Relaxed structures: Zn0.375Cd0.625S0.5625Se0.4375/MgS on GaAs(001)

Each layer is strained to the substrate's lattice, and an alloy is one quasirandom cell.

Bulk Zn0.375Cd0.625S0.5625Se0.4375, strained in its (001) plane (10 Cd, 9 S, 7 Se and 6 Zn atoms), relaxed in r2SCAN+rVV10:
32
Lattice="7.9917 0 0 0 7.9917 0 0 0 11.9536" pbc="T T T"
Zn 0.117 0.015 0.775
Cd 3.846 0.042 0.836
Cd 0.059 3.999 0.817
Cd 3.923 3.929 0.901
Se 6.104 0.036 2.144
S 6.009 3.944 2.278
S 1.844 0.024 2.388
S 1.967 3.968 2.51
Zn 1.94 6.022 3.677
Cd 6.043 5.973 3.73
Zn 1.95 1.965 3.785
Cd 6.036 2 3.866
S 3.862 1.91 5.149
Se 3.876 6.091 5.158
S 0.134 2.015 5.283
Se 0.118 5.973 5.306
Zn 0.033 0.079 6.587
Zn 3.96 0.075 6.572
Zn 0.094 3.912 6.659
Cd 3.917 3.946 6.668
Se 1.999 0.035 8.016
Se 5.993 0.045 7.952
S 1.87 3.964 8.136
Se 6.118 3.966 8.104
Cd 1.903 5.98 9.629
Cd 1.968 2.013 9.715
Cd 6.115 6.058 9.693
Cd 6.047 1.945 9.79
S 3.973 2.01 11.22
Se 3.978 5.96 11.204
S 0.055 1.894 11.352
S 0.053 6.111 11.355

A superlattice of the two layers (15 Cd, 24 Mg, 38 S, 10 Se and 9 Zn atoms), relaxed in r2SCAN:
96
Lattice="7.9917 0 0 0 7.9917 0 0 0 34.8342" pbc="T T T"
Zn 0.118 0.018 0.738
Cd 3.86 0.007 0.777
Cd 0.067 3.982 0.796
Cd 3.915 3.978 0.823
Se 6.106 0.035 2.108
S 5.993 3.953 2.226
S 1.856 0.024 2.345
S 1.982 3.973 2.474
Zn 1.934 6.026 3.652
Cd 6.041 5.971 3.698
Zn 1.962 1.967 3.756
Cd 6.025 2.008 3.821
S 3.865 1.916 5.135
Se 3.875 6.098 5.132
S 0.129 2.017 5.246
Se 0.114 5.975 5.281
Zn 0.032 0.083 6.565
Zn 3.96 0.077 6.557
Zn 0.092 3.912 6.636
Cd 3.919 3.96 6.655
Se 5.996 0.049 7.938
Se 1.995 0.039 8
S 1.866 3.967 8.121
Se 6.123 3.969 8.093
Cd 1.899 5.984 9.619
Cd 1.963 2.017 9.707
Cd 6.121 6.064 9.684
Cd 6.05 1.948 9.783
S 3.972 2.011 11.209
Se 3.979 5.958 11.191
S 0.054 1.892 11.359
S 0.054 6.121 11.361
Zn 0.123 0.019 12.757
Cd 3.852 0.04 12.775
Cd 3.924 3.929 12.848
Cd 0.048 4.003 12.775
Se 6.094 0.04 14.114
S 6 3.946 14.242
S 1.872 0.026 14.362
S 1.967 3.968 14.459
Zn 1.963 6.014 15.65
Cd 6.003 5.975 15.699
Zn 1.96 1.978 15.762
Cd 6.01 2.002 15.838
S 0.125 1.993 17.238
S 3.853 1.984 17.179
Se 0.11 5.991 17.237
Se 3.865 6.01 17.184
Mg 3.935 3.932 18.649
Mg 0.034 0.059 18.703
Mg 3.944 0.065 18.675
Mg 0.039 3.93 18.701
S 5.977 0.021 20.046
S 5.971 3.97 20.031
S 1.998 0.019 20.144
S 2.002 3.972 20.14
Mg 5.983 5.988 21.439
Mg 5.983 1.999 21.488
Mg 1.996 5.991 21.509
Mg 1.996 1.996 21.556
S 4.009 1.995 22.924
S 7.967 1.996 22.916
S 4.01 5.991 22.89
S 7.966 5.991 22.882
Mg 4 4.003 24.31
Mg 7.982 4.003 24.307
Mg 4 7.98 24.311
Mg 7.982 7.98 24.309
S 1.996 3.997 25.707
S 5.991 3.997 25.716
S 1.997 7.985 25.713
S 5.991 7.986 25.721
Mg 2.005 1.999 27.121
Mg 5.99 1.998 27.117
Mg 2.005 5.988 27.127
Mg 5.99 5.989 27.122
S 4.004 2.006 28.536
S 7.989 1.999 28.515
S 4.004 5.981 28.536
S 7.988 5.988 28.515
Mg 7.98 3.995 29.923
Mg 4.016 7.988 29.93
Mg 7.983 7.988 29.913
Mg 4.021 3.995 29.969
S 1.982 4 31.319
S 1.997 7.983 31.291
S 6.008 7.985 31.348
S 6.026 3.999 31.391
Mg 1.988 1.985 32.689
Mg 1.986 6.003 32.712
Mg 6.029 1.975 32.782
Mg 6.03 6.013 32.8
S 3.967 2.008 34.07
S 3.968 5.974 34.097
S 0.06 1.899 34.171
S 0.058 6.094 34.203
